Relaxed structures from a DFT study of Ca on Cu's site at the extrinsic stacking fault on (111) in Cu (Fm-3m)

They can include metastable forms and reference structures, such as a clean host or a free molecule. Learned potentials proposed many of the starting structures, and made any amorphous part.

A guest at one site (CaCu155), relaxed in r2SCAN:
156
Lattice="7.5852 -4.3793 0 0 8.7586 0 0 0 26.8477" pbc="T T T"
Cu 5.057 -2.92 2.047
Cu 1.264 -0.729 2.045
Cu 3.793 -0.729 2.045
Cu 6.321 -0.73 2.046
Cu 0.001 1.459 2.045
Cu 2.528 1.46 2.046
Cu 5.056 1.459 2.045
Cu 1.265 3.649 2.045
Cu 3.792 3.649 2.045
Cu 6.321 3.649 2.046
Cu 0 5.839 2.047
Cu 2.528 5.839 2.046
Cu 6.323 -3.648 4.101
Cu 2.528 -1.46 4.1
Cu 5.055 -1.459 4.101
Cu 1.264 0.73 4.101
Cu 3.793 0.73 4.101
Cu 6.319 0.731 4.101
Cu 0 2.92 4.1
Cu 2.528 2.92 4.101
Cu 5.057 2.92 4.1
Cu 1.264 5.107 4.101
Cu 3.793 5.107 4.101
Cu 0.002 7.3 4.101
Cu 6.316 -2.185 6.155
Cu 0.003 0.002 6.158
Cu 2.528 -0.001 6.155
Cu 5.054 0.002 6.158
Cu 7.578 0.002 6.155
Cu 1.264 2.19 6.155
Cu 3.793 2.19 6.155
Cu 6.326 2.195 6.155
Cu 2.528 4.376 6.158
Cu 5.064 4.381 6.155
Cu 1.266 6.562 6.155
Cu 3.791 6.562 6.155
Cu 5.057 -2.92 8.221
Cu 7.567 -2.907 8.197
Cu 3.79 -0.752 8.197
Cu 6.315 -0.726 8.227
Cu 2.528 1.46 8.211
Cu 5.075 1.473 8.197
Cu 1.244 3.658 8.197
Cu 3.812 3.658 8.197
Cu 6.327 3.653 8.227
Cu 0 5.839 8.221
Cu 2.528 5.832 8.227
Cu 1.266 8.007 8.197
Cu 1.193 0.689 10.191
Cu 3.864 0.689 10.191
Cu 2.528 3.002 10.191
Cu 5.079 -1.473 10.294
Cu 2.528 -1.427 10.31
Cu 6.343 0.717 10.294
Cu 0.028 2.903 10.31
Cu 5.028 2.903 10.31
Cu 7.563 2.907 10.294
Cu 1.264 5.135 10.294
Cu 3.793 5.135 10.294
Cu 6.299 5.097 10.294
Cu 5.057 -2.92 12.387
Cu 7.469 -2.92 12.387
Cu 3.851 -0.831 12.387
Cu 6.321 -0.73 12.387
Ca 2.528 1.46 12.387
Cu 5.173 1.46 12.387
Cu 6.321 3.649 12.387
Cu 1.206 3.75 12.387
Cu 3.851 3.75 12.387
Cu 0 5.839 12.387
Cu 2.528 5.839 12.387
Cu 1.206 7.928 12.387
Cu 6.299 -2.177 14.479
Cu 0.028 0.016 14.463
Cu 5.028 0.016 14.463
Cu 7.563 0.013 14.479
Cu 6.343 2.202 14.479
Cu 2.528 4.347 14.463
Cu 5.079 4.392 14.479
Cu 1.264 6.543 14.479
Cu 3.793 6.543 14.479
Cu 2.528 -0.083 14.582
Cu 1.193 2.231 14.582
Cu 3.864 2.231 14.582
Cu 6.327 -0.733 16.546
Cu 6.315 3.646 16.546
Cu 2.528 5.846 16.546
Cu 5.057 -2.92 16.552
Cu 7.567 -2.932 16.576
Cu 3.812 -0.739 16.576
Cu 5.075 1.447 16.576
Cu 2.528 1.46 16.562
Cu 1.266 3.671 16.576
Cu 3.79 3.671 16.576
Cu 0 5.839 16.552
Cu 1.244 8.02 16.576
Cu 2.528 -1.456 18.615
Cu 5.064 -1.462 18.618
Cu 1.264 0.73 18.618
Cu 3.793 0.73 18.618
Cu 6.326 0.725 18.618
Cu 0.003 2.918 18.615
Cu 2.528 2.92 18.618
Cu 5.054 2.918 18.615
Cu 7.578 2.917 18.618
Cu 1.266 5.116 18.618
Cu 3.791 5.116 18.618
Cu 6.316 5.104 18.618
Cu 3.793 -2.187 20.672
Cu 6.323 -2.191 20.672
Cu 0 0 20.673
Cu 2.528 0 20.673
Cu 5.057 0 20.673
Cu 1.264 2.19 20.673
Cu 3.793 2.19 20.673
Cu 6.319 2.188 20.672
Cu 0.002 4.378 20.672
Cu 2.528 4.38 20.673
Cu 5.055 4.378 20.672
Cu 1.264 6.571 20.672
Cu 5.057 -2.92 22.726
Cu 1.265 -0.73 22.728
Cu 3.792 -0.73 22.728
Cu 6.321 -0.73 22.727
Cu 0.001 1.46 22.728
Cu 2.528 1.46 22.727
Cu 5.056 1.46 22.728
Cu 1.264 3.649 22.728
Cu 3.793 3.649 22.728
Cu 6.321 3.649 22.727
Cu 0 5.839 22.726
Cu 2.528 5.839 22.727
Cu 6.321 -3.649 24.782
Cu 2.528 -1.46 24.784
Cu 5.057 -1.46 24.782
Cu 1.264 0.73 24.783
Cu 3.793 0.73 24.783
Cu 6.321 0.73 24.782
Cu 0 2.92 24.784
Cu 2.528 2.92 24.783
Cu 5.057 2.92 24.784
Cu 1.264 5.109 24.782
Cu 3.793 5.109 24.782
Cu 0 7.298 24.782
Cu 3.793 -2.19 26.838
Cu 6.321 -2.19 26.838
Cu 0 0 26.837
Cu 2.528 0 26.838
Cu 5.057 0 26.837
Cu 1.264 2.19 26.838
Cu 3.793 2.19 26.838
Cu 6.321 2.19 26.838
Cu 0 4.38 26.838
Cu 2.528 4.379 26.837
Cu 5.057 4.38 26.838
Cu 1.264 6.569 26.838

A guest at one site (CaCu155), relaxed in r2SCAN:
156
Lattice="7.5852 -4.3793 0 0 8.7586 0 0 0 26.8477" pbc="T T T"
Cu 5.055 -2.918 2.039
Cu 7.583 -2.918 2.031
Cu 3.788 -0.727 2.033
Cu 6.319 -0.729 2.039
Cu 2.53 1.461 2.031
Cu 5.059 1.461 2.039
Cu 1.264 3.644 2.033
Cu 3.795 3.651 2.039
Cu 6.326 3.652 2.033
Cu 0 5.837 2.039
Cu 2.528 5.837 2.039
Cu 1.264 8.027 2.031
Cu 6.319 -3.646 4.088
Cu 5.042 -1.451 4.088
Cu 7.581 -1.46 4.088
Cu 1.264 0.73 4.077
Cu 3.795 0.734 4.088
Cu 6.321 0.73 4.106
Cu 2.533 2.919 4.088
Cu 5.071 2.928 4.088
Cu 1.264 5.092 4.088
Cu 3.793 5.109 4.106
Cu 0.002 7.295 4.088
Cu 2.526 7.295 4.088
Cu 6.286 -2.169 6.117
Cu 2.53 -0.001 6.127
Cu 1.264 2.192 6.127
Cu 3.828 2.21 6.117
Cu 7.583 4.378 6.127
Cu 1.264 6.528 6.117
Cu 5.045 0.009 6.169
Cu 7.583 -0.015 6.169
Cu 6.335 2.195 6.169
Cu 2.53 4.364 6.169
Cu 5.069 4.388 6.169
Cu 3.779 6.575 6.169
Cu 7.52 -2.882 8.112
Cu 2.594 1.498 8.112
Cu 1.264 7.953 8.112
Cu 5.033 -2.898 8.224
Cu 6.29 -0.72 8.224
Cu 5.081 1.482 8.224
Cu 3.824 3.659 8.224
Cu 0.007 5.807 8.224
Cu 2.521 5.807 8.224
Cu 3.754 -0.708 8.255
Cu 1.264 3.605 8.255
Cu 6.359 3.672 8.255
Cu 5.029 -1.444 10.319
Cu 7.496 -1.374 10.32
Ca 1.264 0.73 10.315
Cu 6.321 0.73 10.319
Cu 3.911 0.765 10.32
Cu 7.556 2.799 10.32
Cu 5.085 2.936 10.319
Cu 2.618 3.005 10.32
Cu 1.264 5.077 10.319
Cu 3.793 5.109 10.319
Cu 6.202 5.144 10.32
Cu 2.558 7.179 10.32
Cu 5.032 -2.897 12.414
Cu 3.754 -0.708 12.383
Cu 6.289 -0.719 12.414
Cu 5.082 1.482 12.414
Cu 1.264 3.605 12.383
Cu 3.824 3.66 12.414
Cu 6.36 3.672 12.383
Cu 0.007 5.806 12.414
Cu 2.522 5.806 12.414
Cu 7.519 -2.882 12.521
Cu 2.594 1.498 12.521
Cu 1.264 7.953 12.521
Cu 6.288 -2.17 14.524
Cu 2.53 -0.001 14.511
Cu 5.047 0.009 14.474
Cu 7.583 -0.013 14.474
Cu 1.264 2.191 14.511
Cu 3.826 2.209 14.524
Cu 6.334 2.194 14.474
Cu 2.531 4.366 14.474
Cu 5.067 4.388 14.474
Cu 7.584 4.378 14.511
Cu 1.264 6.531 14.524
Cu 3.78 6.573 14.474
Cu 7.582 -2.918 16.56
Cu 3.796 -0.732 16.551
Cu 6.321 -0.723 16.556
Cu 2.532 1.462 16.56
Cu 5.063 1.456 16.556
Cu 7.579 1.456 16.556
Cu 6.318 3.648 16.551
Cu 1.264 3.653 16.551
Cu 3.792 3.656 16.556
Cu 2.535 5.836 16.556
Cu 5.051 5.835 16.556
Cu 1.264 8.025 16.56
Cu 2.529 -1.46 18.61
Cu 5.058 -1.461 18.606
Cu 1.264 0.73 18.609
Cu 3.793 0.729 18.61
Cu 6.321 0.73 18.614
Cu 0.001 2.92 18.61
Cu 2.528 2.92 18.61
Cu 5.055 2.919 18.606
Cu 7.584 2.92 18.61
Cu 1.264 5.111 18.606
Cu 3.793 5.109 18.614
Cu 6.321 5.108 18.61
Cu 3.793 -2.189 20.664
Cu 6.321 -2.19 20.664
Cu 0 0 20.664
Cu 2.528 0 20.664
Cu 5.057 -0.001 20.664
Cu 1.264 2.189 20.664
Cu 3.792 2.19 20.664
Cu 6.32 2.19 20.664
Cu 0.001 4.38 20.664
Cu 2.528 4.38 20.664
Cu 5.057 4.378 20.664
Cu 1.264 6.569 20.664
Cu 5.057 -2.92 22.719
Cu 1.264 -0.73 22.718
Cu 3.792 -0.73 22.718
Cu 6.321 -0.729 22.719
Cu 0 1.46 22.718
Cu 2.529 1.46 22.718
Cu 5.057 1.459 22.719
Cu 1.264 3.649 22.718
Cu 3.792 3.65 22.719
Cu 6.321 3.65 22.718
Cu 0 5.839 22.719
Cu 2.529 5.839 22.719
Cu 6.321 -3.649 24.774
Cu 2.528 -1.46 24.774
Cu 5.056 -1.459 24.773
Cu 1.264 0.73 24.772
Cu 3.793 0.73 24.774
Cu 6.321 0.73 24.776
Cu 0 2.919 24.774
Cu 2.528 2.919 24.774
Cu 5.058 2.92 24.773
Cu 1.264 5.108 24.773
Cu 3.793 5.109 24.776
Cu 0 7.299 24.774
Cu 3.792 -2.189 26.83
Cu 6.319 -2.189 26.828
Cu 0 0 26.825
Cu 2.528 0 26.825
Cu 5.056 0 26.83
Cu 1.264 2.189 26.825
Cu 3.794 2.191 26.828
Cu 6.321 2.19 26.83
Cu 0 4.379 26.83
Cu 2.528 4.379 26.83
Cu 5.057 4.379 26.83
Cu 1.264 6.567 26.828

A guest at one site (CaCu155), relaxed in r2SCAN:
156
Lattice="7.5852 -4.3793 0 0 8.7586 0 0 0 26.8477" pbc="T T T"
Cu 5.057 -2.92 2.04
Cu 7.583 -2.916 2.026
Cu 3.79 -0.733 2.026
Cu 6.307 -0.722 2.024
Cu 2.528 1.46 2.015
Cu 5.058 1.463 2.026
Cu 1.26 3.649 2.026
Cu 3.797 3.649 2.026
Cu 6.335 3.658 2.024
Cu 0 5.839 2.04
Cu 2.528 5.822 2.024
Cu 1.267 8.025 2.026
Cu 6.331 -3.641 4.103
Cu 5.045 -1.455 4.103
Cu 7.551 -1.44 4.055
Cu 1.262 0.729 4.066
Cu 3.794 0.729 4.066
Cu 6.311 0.738 4.103
Cu 2.528 2.922 4.066
Cu 5.091 2.939 4.055
Cu 1.262 5.096 4.103
Cu 3.795 5.096 4.103
Cu 0.012 7.303 4.103
Cu 2.528 7.26 4.055
Cu 2.528 -0.074 6.054
Cu 1.2 2.226 6.054
Cu 3.856 2.226 6.054
Cu 6.3 -2.172 6.161
Cu 0.03 0.017 6.184
Cu 5.027 0.017 6.184
Cu 7.559 0.009 6.161
Cu 6.342 2.207 6.161
Cu 2.528 4.345 6.184
Cu 5.083 4.389 6.161
Cu 1.269 6.542 6.161
Cu 3.788 6.542 6.161
Cu 5.057 -2.92 8.248
Cu 7.468 -2.916 8.249
Cu 3.848 -0.833 8.249
Cu 5.174 1.463 8.249
Cu 1.203 3.749 8.249
Cu 3.854 3.749 8.249
Cu 0 5.839 8.248
Cu 1.209 7.926 8.249
Cu 6.318 -0.728 8.252
Ca 2.528 1.46 8.262
Cu 6.324 3.651 8.252
Cu 2.528 5.836 8.252
Cu 5.077 -1.472 10.344
Cu 2.528 -1.428 10.33
Cu 6.342 0.719 10.344
Cu 0.027 2.904 10.33
Cu 5.03 2.904 10.33
Cu 7.565 2.907 10.344
Cu 1.263 5.133 10.344
Cu 3.793 5.133 10.344
Cu 6.3 5.098 10.344
Cu 1.192 0.688 10.45
Cu 3.865 0.688 10.45
Cu 2.528 3.003 10.45
Cu 5.057 -2.92 12.415
Cu 7.567 -2.906 12.441
Cu 3.79 -0.752 12.441
Cu 6.313 -0.726 12.409
Cu 2.528 1.46 12.428
Cu 5.075 1.473 12.441
Cu 1.244 3.659 12.441
Cu 3.813 3.659 12.441
Cu 6.328 3.654 12.409
Cu 0 5.839 12.415
Cu 2.528 5.83 12.409
Cu 1.266 8.006 12.441
Cu 6.315 -2.184 14.486
Cu 0.003 0.002 14.484
Cu 2.528 0 14.487
Cu 5.053 0.002 14.484
Cu 7.578 0.002 14.486
Cu 1.264 2.19 14.487
Cu 3.793 2.19 14.487
Cu 6.327 2.195 14.486
Cu 2.528 4.375 14.484
Cu 5.064 4.382 14.486
Cu 1.266 6.561 14.486
Cu 3.791 6.561 14.486
Cu 5.057 -2.92 16.548
Cu 1.264 -0.731 16.546
Cu 3.793 -0.731 16.546
Cu 6.32 -0.729 16.545
Cu -0.001 1.46 16.546
Cu 2.528 1.46 16.545
Cu 5.057 1.46 16.546
Cu 1.264 3.65 16.546
Cu 3.793 3.65 16.546
Cu 6.322 3.65 16.545
Cu 0 5.839 16.548
Cu 2.528 5.838 16.545
Cu 6.321 -3.649 18.6
Cu 2.528 -1.461 18.599
Cu 5.057 -1.46 18.6
Cu 1.264 0.73 18.6
Cu 3.793 0.73 18.6
Cu 6.321 0.73 18.6
Cu -0.001 2.92 18.599
Cu 2.528 2.919 18.6
Cu 5.057 2.92 18.599
Cu 1.264 5.109 18.6
Cu 3.792 5.109 18.6
Cu 0 7.299 18.6
Cu 3.793 -2.19 20.655
Cu 6.321 -2.19 20.655
Cu 0 0 20.654
Cu 2.528 -0.001 20.653
Cu 5.057 0 20.654
Cu 1.264 2.19 20.653
Cu 3.793 2.19 20.653
Cu 6.321 2.189 20.655
Cu 0 4.38 20.655
Cu 2.528 4.379 20.654
Cu 5.057 4.38 20.655
Cu 1.264 6.569 20.655
Cu 5.057 -2.92 22.711
Cu 1.264 -0.73 22.709
Cu 3.793 -0.73 22.709
Cu 6.32 -0.73 22.709
Cu 0 1.46 22.709
Cu 2.528 1.46 22.706
Cu 5.057 1.46 22.709
Cu 1.264 3.65 22.709
Cu 3.793 3.65 22.709
Cu 6.322 3.65 22.709
Cu 0 5.839 22.711
Cu 2.528 5.838 22.709
Cu 6.321 -3.649 24.766
Cu 5.056 -1.459 24.766
Cu 7.584 -1.459 24.764
Cu 1.265 0.73 24.761
Cu 3.792 0.73 24.761
Cu 6.32 0.73 24.766
Cu 2.528 2.919 24.761
Cu 5.058 2.92 24.764
Cu 1.264 5.109 24.766
Cu 3.792 5.109 24.766
Cu 0 7.299 24.766
Cu 2.528 7.298 24.764
Cu 6.319 -2.188 26.822
Cu 0.005 0.003 26.817
Cu 2.528 -0.002 26.816
Cu 5.052 0.003 26.817
Cu 7.583 0.001 26.822
Cu 1.263 2.191 26.816
Cu 3.794 2.191 26.816
Cu 6.323 2.191 26.822
Cu 2.528 4.374 26.817
Cu 5.059 4.38 26.822
Cu 1.264 6.567 26.822
Cu 3.792 6.567 26.822

A guest at one site (CaCu155), relaxed in r2SCAN:
156
Lattice="7.5852 -4.3793 0 0 8.7586 0 0 0 26.8477" pbc="T T T"
Cu 5.057 -2.92 2.059
Cu 7.469 -2.92 2.059
Cu 3.851 -0.831 2.059
Cu 6.321 -0.73 2.059
Ca 2.528 1.46 2.058
Cu 5.173 1.46 2.059
Cu 6.321 3.649 2.059
Cu 1.206 3.75 2.059
Cu 3.851 3.75 2.059
Cu 0 5.839 2.059
Cu 2.528 5.839 2.059
Cu 1.206 7.928 2.059
Cu 5.082 -1.47 4.149
Cu 2.528 -1.426 4.127
Cu 6.342 0.713 4.149
Cu 0.029 2.903 4.127
Cu 5.028 2.903 4.127
Cu 7.56 2.91 4.149
Cu 1.268 5.136 4.149
Cu 3.788 5.136 4.149
Cu 6.3 5.092 4.149
Cu 1.199 0.692 4.259
Cu 3.857 0.692 4.259
Cu 2.528 2.994 4.259
Cu 3.795 -2.177 6.208
Cu 6.331 -2.198 6.208
Cu 2.528 -0.002 6.246
Cu 1.262 2.191 6.246
Cu 3.794 2.191 6.246
Cu 6.311 2.181 6.208
Cu 0.012 4.375 6.208
Cu 5.045 4.375 6.208
Cu 1.262 6.582 6.208
Cu 5.092 -0.02 6.256
Cu 2.528 4.419 6.256
Cu 7.55 4.359 6.256
Cu 5.057 -2.92 8.27
Cu 7.583 -2.923 8.284
Cu 3.797 -0.73 8.284
Cu 6.336 -0.738 8.286
Cu 2.528 1.46 8.294
Cu 5.059 1.456 8.284
Cu 6.306 3.641 8.286
Cu 1.266 3.653 8.284
Cu 3.79 3.653 8.284
Cu 0 5.839 8.27
Cu 2.528 5.856 8.286
Cu 1.26 8.029 8.284
Cu 2.528 -1.455 10.345
Cu 5.058 -1.46 10.34
Cu 1.263 0.729 10.345
Cu 3.794 0.729 10.345
Cu 6.322 0.729 10.34
Cu 0.005 2.917 10.345
Cu 2.528 2.921 10.345
Cu 5.052 2.917 10.345
Cu 7.583 2.919 10.34
Cu 1.264 5.111 10.34
Cu 3.792 5.111 10.34
Cu 6.32 5.108 10.34
Cu 5.057 -2.92 12.399
Cu 1.263 -0.73 12.402
Cu 3.794 -0.73 12.402
Cu 6.322 -0.731 12.4
Cu -0.001 1.459 12.402
Cu 2.528 1.46 12.401
Cu 5.057 1.459 12.402
Cu 6.32 3.649 12.4
Cu 1.265 3.651 12.402
Cu 3.792 3.651 12.402
Cu 0 5.839 12.399
Cu 2.528 5.841 12.4
Cu 3.793 -2.19 14.459
Cu 6.321 -2.19 14.459
Cu 2.528 -0.001 14.458
Cu 5.058 0 14.458
Cu 1.263 2.19 14.458
Cu 3.793 2.19 14.458
Cu 6.321 2.189 14.459
Cu 0 4.38 14.459
Cu 2.528 4.38 14.458
Cu 5.057 4.38 14.459
Cu 7.584 4.379 14.458
Cu 1.264 6.569 14.459
Cu 5.057 -2.92 16.52
Cu 1.264 -0.73 16.518
Cu 3.793 -0.73 16.518
Cu 6.321 -0.73 16.518
Cu 0 1.46 16.518
Cu 2.528 1.46 16.515
Cu 5.057 1.46 16.518
Cu 1.264 3.65 16.518
Cu 3.793 3.65 16.518
Cu 6.321 3.65 16.518
Cu 0 5.839 16.52
Cu 2.528 5.839 16.518
Cu 6.321 -3.649 18.574
Cu 5.057 -1.459 18.574
Cu 7.584 -1.459 18.571
Cu 1.265 0.73 18.568
Cu 3.792 0.73 18.568
Cu 6.321 0.73 18.574
Cu 2.528 2.918 18.568
Cu 5.058 2.92 18.571
Cu 1.264 5.109 18.574
Cu 3.792 5.109 18.574
Cu 0 7.299 18.574
Cu 2.528 7.298 18.571
Cu 6.319 -2.188 20.63
Cu 0.005 0.003 20.624
Cu 2.528 -0.002 20.623
Cu 5.052 0.003 20.624
Cu 7.583 0.001 20.63
Cu 1.263 2.191 20.623
Cu 3.794 2.191 20.623
Cu 6.323 2.191 20.63
Cu 2.528 4.374 20.624
Cu 5.059 4.38 20.63
Cu 1.264 6.567 20.63
Cu 3.792 6.567 20.63
Cu 5.057 -2.92 22.694
Cu 7.583 -2.916 22.68
Cu 3.79 -0.733 22.68
Cu 6.306 -0.721 22.678
Cu 2.528 1.46 22.669
Cu 5.059 1.464 22.68
Cu 1.26 3.649 22.68
Cu 3.797 3.649 22.68
Cu 6.336 3.658 22.678
Cu 0 5.839 22.694
Cu 2.528 5.822 22.678
Cu 1.267 8.025 22.68
Cu 7.55 -1.44 24.709
Cu 1.262 0.729 24.719
Cu 3.794 0.729 24.719
Cu 2.528 2.922 24.719
Cu 5.092 2.94 24.709
Cu 2.528 7.258 24.709
Cu 6.331 -3.641 24.758
Cu 5.044 -1.455 24.758
Cu 6.311 0.738 24.758
Cu 1.262 5.096 24.758
Cu 3.795 5.096 24.758
Cu 0.012 7.303 24.758
Cu 2.528 -0.075 26.706
Cu 1.199 2.227 26.706
Cu 3.858 2.227 26.706
Cu 6.3 -2.172 26.817
Cu 0.029 0.017 26.839
Cu 5.027 0.017 26.839
Cu 7.56 0.01 26.817
Cu 6.342 2.207 26.817
Cu 2.528 4.345 26.839
Cu 5.082 4.389 26.817
Cu 1.268 6.542 26.817
Cu 3.788 6.542 26.817

A guest at one site (CaCu155), relaxed in r2SCAN:
156
Lattice="7.5852 -4.3793 0 0 8.7586 0 0 0 26.8477" pbc="T T T"
Cu 5.086 -2.937 2.063
Cu 3.814 -0.747 2.085
Cu 6.325 -0.703 2.085
Cu 2.499 1.443 2.063
Cu 5.031 1.45 2.085
Cu 3.771 3.632 2.085
Cu 1.26 3.676 2.085
Cu 2.554 5.829 2.085
Cu 0 5.873 2.063
Cu 1.329 -0.767 2.195
Cu 0 1.535 2.195
Cu 6.256 3.612 2.195
Cu 5.069 -1.464 4.144
Cu 3.782 0.721 4.144
Cu 6.319 0.743 4.144
Cu 2.516 2.915 4.144
Cu 1.267 5.122 4.144
Cu 3.803 5.101 4.144
Cu 6.319 -3.648 4.182
Cu 2.563 -1.48 4.192
Cu 1.266 0.731 4.182
Cu 5.022 2.899 4.192
Cu 0 2.96 4.192
Cu 0 7.297 4.182
Cu 3.807 -2.198 6.223
Cu 6.323 -2.186 6.221
Cu 0 0 6.232
Cu 2.53 -0.004 6.221
Cu 5.057 0 6.207
Cu 1.262 2.193 6.221
Cu 3.778 2.181 6.223
Cu 6.317 2.19 6.221
Cu 0 4.396 6.223
Cu 2.528 4.379 6.207
Cu 5.055 4.375 6.221
Cu 1.268 6.569 6.221
Cu 5.062 -2.922 8.276
Cu 1.266 -0.731 8.277
Cu 3.794 -0.731 8.271
Cu 6.321 -0.728 8.271
Cu 0 1.462 8.277
Cu 2.524 1.457 8.276
Cu 5.055 1.459 8.271
Cu 3.791 3.648 8.271
Cu 6.319 3.648 8.277
Cu 1.264 3.652 8.271
Cu 0 5.845 8.276
Cu 2.53 5.838 8.271
Cu 6.322 -3.65 10.336
Cu 2.529 -1.46 10.334
Cu 5.057 -1.46 10.332
Cu 1.263 0.729 10.336
Cu 3.792 0.73 10.332
Cu 6.321 0.73 10.332
Cu 0 2.921 10.334
Cu 2.528 2.919 10.332
Cu 5.056 2.919 10.334
Cu 1.264 5.109 10.332
Cu 3.793 5.109 10.332
Cu 0 7.3 10.336
Cu 5.057 -2.92 12.392
Cu 1.265 -0.73 12.392
Cu 3.793 -0.729 12.391
Cu 6.32 -0.73 12.391
Cu 0 1.461 12.392
Cu 2.528 1.46 12.392
Cu 5.057 1.459 12.391
Cu 1.265 3.65 12.391
Cu 3.792 3.65 12.391
Cu 6.32 3.649 12.392
Cu 0 5.839 12.392
Cu 2.528 5.838 12.391
Cu 3.793 -2.19 14.449
Cu 6.321 -2.189 14.45
Cu 0 0 14.446
Cu 2.529 0 14.45
Cu 1.264 2.19 14.45
Cu 3.793 2.19 14.449
Cu 6.32 2.189 14.45
Cu 0 4.379 14.449
Cu 5.056 4.379 14.45
Cu 1.265 6.569 14.45
Cu 5.057 0 14.451
Cu 2.528 4.379 14.451
Cu 5.056 -2.919 16.508
Cu 1.263 -0.729 16.506
Cu 3.792 -0.73 16.51
Cu 6.321 -0.73 16.51
Cu 0 1.459 16.506
Cu 2.529 1.46 16.508
Cu 5.057 1.46 16.51
Cu 1.264 3.649 16.51
Cu 3.793 3.649 16.51
Cu 6.322 3.65 16.506
Cu 0 5.838 16.508
Cu 2.528 5.839 16.51
Cu 6.319 -3.649 18.559
Cu 2.524 -1.457 18.56
Cu 5.055 -1.459 18.565
Cu 1.266 0.731 18.559
Cu 3.794 0.731 18.565
Cu 6.321 0.728 18.565
Cu 0 2.914 18.56
Cu 2.53 2.92 18.565
Cu 5.062 2.922 18.56
Cu 1.264 5.107 18.565
Cu 3.791 5.11 18.565
Cu 0 7.297 18.559
Cu 3.778 -2.181 20.614
Cu 6.317 -2.19 20.616
Cu 0 0 20.605
Cu 2.53 0.004 20.616
Cu 5.057 0 20.63
Cu 1.268 2.189 20.616
Cu 3.807 2.198 20.614
Cu 6.323 2.186 20.616
Cu 0 4.362 20.614
Cu 2.528 4.379 20.63
Cu 5.055 4.383 20.616
Cu 1.262 6.566 20.616
Cu 5.022 -2.899 22.644
Cu 2.563 1.48 22.644
Cu 0 5.799 22.644
Cu 1.266 -0.731 22.655
Cu 3.783 -0.721 22.693
Cu 6.319 -0.743 22.693
Cu 0 1.462 22.655
Cu 5.069 1.464 22.693
Cu 1.267 3.636 22.693
Cu 6.319 3.648 22.655
Cu 3.803 3.658 22.693
Cu 2.516 5.844 22.693
Cu 6.256 -3.612 24.642
Cu 1.329 0.767 24.642
Cu 0 7.224 24.642
Cu 5.031 -1.45 24.752
Cu 2.499 -1.443 24.775
Cu 3.814 0.747 24.752
Cu 6.325 0.703 24.752
Cu 0 2.886 24.775
Cu 2.554 2.929 24.752
Cu 5.086 2.936 24.775
Cu 1.26 5.082 24.752
Cu 3.771 5.126 24.752
Cu 3.793 -2.19 26.842
Cu 6.263 -2.089 26.842
Ca 0 0 26.843
Cu 2.645 0 26.842
Cu 5.057 0 26.842
Cu 6.263 2.089 26.842
Cu 3.793 2.19 26.842
Cu 1.322 2.291 26.842
Cu 0 4.379 26.842
Cu 2.528 4.379 26.842
Cu 4.94 4.379 26.842
Cu 1.322 6.468 26.842
